Relaxed surfaces of Hg3ZnTe4 (I-42m)

Miller indices refer to the conventional cell with roughly a = 6.5 Å, c = 13.0 Å. A slab's termination, or an adsorbate's site, needn't be the most stable one. Unless it was free, the lattice is the bulk crystal's, which may come from another functional.

A (001) slab (6 Hg, 8 Te and 2 Zn atoms), relaxed in r2SCAN+rVV10:
16
Lattice="6.4125 0 0 0 6.4125 0 0 0 27.0643" pbc="T T F"
Hg 0 3.206 8.518
Te 1.947 1.442 8.712
Te 4.465 4.97 8.712
Hg 0 0 10.317
Zn 3.206 3.206 10.304
Te 4.813 1.777 11.872
Te 1.6 4.635 11.872
Hg 3.206 0 13.28
Hg 0 3.206 13.784
Te 1.607 1.429 15.193
Te 4.806 4.984 15.193
Hg 3.206 3.206 16.747
Zn 0 0 16.76
Te 5.153 1.764 18.353
Te 1.259 4.648 18.353
Hg 3.206 0 18.546

A (001) slab (6 Hg, 8 Te and 2 Zn atoms), relaxed in r2SCAN+rVV10 with the first 8 atoms held:
16
Lattice="6.4125 0 0 0 6.4125 0 0 0 25.5342" pbc="T T F"
Hg 3.206 0 10.331
Hg 0 3.206 10.331
Te 1.521 1.521 12.002
Te 4.892 4.892 12.002
Zn 0 0 13.532
Hg 3.206 3.206 13.532
Te 4.892 1.521 15.062
Te 1.521 4.892 15.062
Hg 0 0 5.387
Te 4.94 1.473 8.58
Zn 3.206 3.206 8.562
Te 1.473 4.94 8.58
Hg 3.206 0 16.77
Hg 0 3.206 16.77
Te 2.22 2.22 18.378
Te 4.193 4.193 18.378

A (110) slab (9 Hg, 12 Te and 3 Zn atoms), relaxed in r2SCAN+rVV10 with the first 8 atoms held:
24
Lattice="7.8452 0 0 -2.6039 7.4005 0 0 0 25.7119" pbc="T T F"
Hg 0 0 11.664
Te 2.626 1.061 11.664
Zn 2.621 3.7 11.664
Te 5.113 4.571 11.664
Te 1.372 4.585 13.815
Hg 3.923 0 13.931
Hg -1.302 3.7 13.931
Te 6.597 0.884 14.048
Te 2.549 0.807 6.884
Te 5.326 4.728 6.884
Hg 2.992 3.438 7.683
Zn -2.283 7.173 7.723
Hg 3.809 0.051 9.268
Te 6.527 0.934 9.335
Hg 6.458 3.791 9.268
Te 1.315 4.625 9.573
Te 2.451 0.927 16.158
Te 5.18 4.78 16.158
Zn 7.795 0.035 16.278
Hg 2.499 3.786 16.309
Hg -0.948 3.463 17.869
Hg 1.66 7.145 17.869
Te 6.732 0.789 18.546
Te 1.429 4.544 18.777

A (102) slab (15 Hg, 20 Te and 5 Zn atoms), relaxed in r2SCAN+rVV10:
40
Lattice="6.4125 0 0 0 18.1226 0 0 0 23.537" pbc="T T F"
Te 4.826 9.078 6.898
Te 4.803 13.76 7.021
Te 4.737 17.974 7.016
Te 4.995 4.51 7.149
Hg 3.579 2.234 7.82
Hg 3.553 6.787 7.816
Hg 3.586 11.392 7.771
Zn 3.537 15.849 7.863
Hg 6.199 9.08 9.33
Hg 6.229 -0.002 9.376
Zn 6.287 4.518 9.426
Hg 6.239 13.588 9.429
Te 1.401 2.351 9.526
Te 1.369 6.711 9.512
Te 1.552 15.864 9.489
Te 1.532 11.316 9.624
Te 4.827 4.531 11.663
Hg 3.139 6.797 11.713
Te 4.649 9.181 11.733
Hg 3.131 2.254 11.769
Zn 3.068 11.316 11.769
Te 4.649 13.451 11.804
Hg 3.139 15.835 11.824
Te 4.827 18.1 11.874
Te 1.532 11.315 13.913
Te 1.401 2.158 14.011
Te 1.552 6.768 14.048
Te 1.369 15.921 14.025
Hg 6.239 9.043 14.108
Zn 6.287 18.114 14.111
Hg 6.229 4.51 14.161
Hg 6.199 13.551 14.208
Hg 3.579 2.275 15.717
Zn 3.537 6.782 15.674
Hg 3.553 15.844 15.721
Hg 3.586 11.239 15.766
Te 4.995 -0.001 16.388
Te 4.737 4.657 16.521
Te 4.803 8.871 16.516
Te 4.826 13.554 16.639

A (101) slab (18 Hg, 24 Te and 6 Zn atoms), relaxed in r2SCAN+rVV10:
48
Lattice="6.4125 0 0 0 14.3203 0 0 0 31.4609" pbc="T T F"
Te 5.245 5.103 7.58
Te 1.909 11.996 7.814
Hg 6.38 13.684 8.356
Hg 3.279 4.132 8.974
Te 1.697 7.644 9.034
Hg 0.384 10.018 9.233
Te 4.401 0.826 9.313
Zn 6.336 5.833 9.799
Zn 3.189 12.878 9.978
Te 1.327 3.659 10.746
Te 4.664 10.812 10.775
Hg 3.054 8.422 11.306
Hg 6.238 1.179 11.451
Te 4.912 6.421 11.987
Te 1.647 13.479 12.065
Hg 3.14 4.361 12.785
Hg 6.363 11.358 13
Te 4.88 2.246 13.678
Te 1.704 9.269 13.661
Hg 3.196 0.094 14.249
Hg 6.407 7.087 14.271
Te 1.549 4.89 15.083
Te 4.661 12.115 15.092
Zn 3.208 10.005 15.705
Zn 0.002 2.861 15.755
Te 1.454 0.751 16.369
Te 4.755 7.976 16.378
Hg 3.201 5.78 17.19
Hg 6.402 12.772 17.212
Te 4.91 3.597 17.8
Te 1.674 10.62 17.783
Hg 3.157 1.508 18.461
Hg 6.346 8.505 18.676
Te 4.853 13.708 19.396
Te 1.705 6.445 19.473
Hg 3.031 11.688 20.01
Hg 6.261 4.444 20.155
Te 1.458 2.054 20.686
Te 4.533 9.207 20.715
Zn 6.395 14.308 21.483
Zn 3.13 7.033 21.662
Te 1.195 12.04 22.148
Hg 3.591 2.848 22.228
Te 4.903 5.223 22.427
Hg 0.073 8.734 22.487
Hg 3.173 13.502 23.105
Te 5.115 0.87 23.647
Te 2.039 7.763 23.881
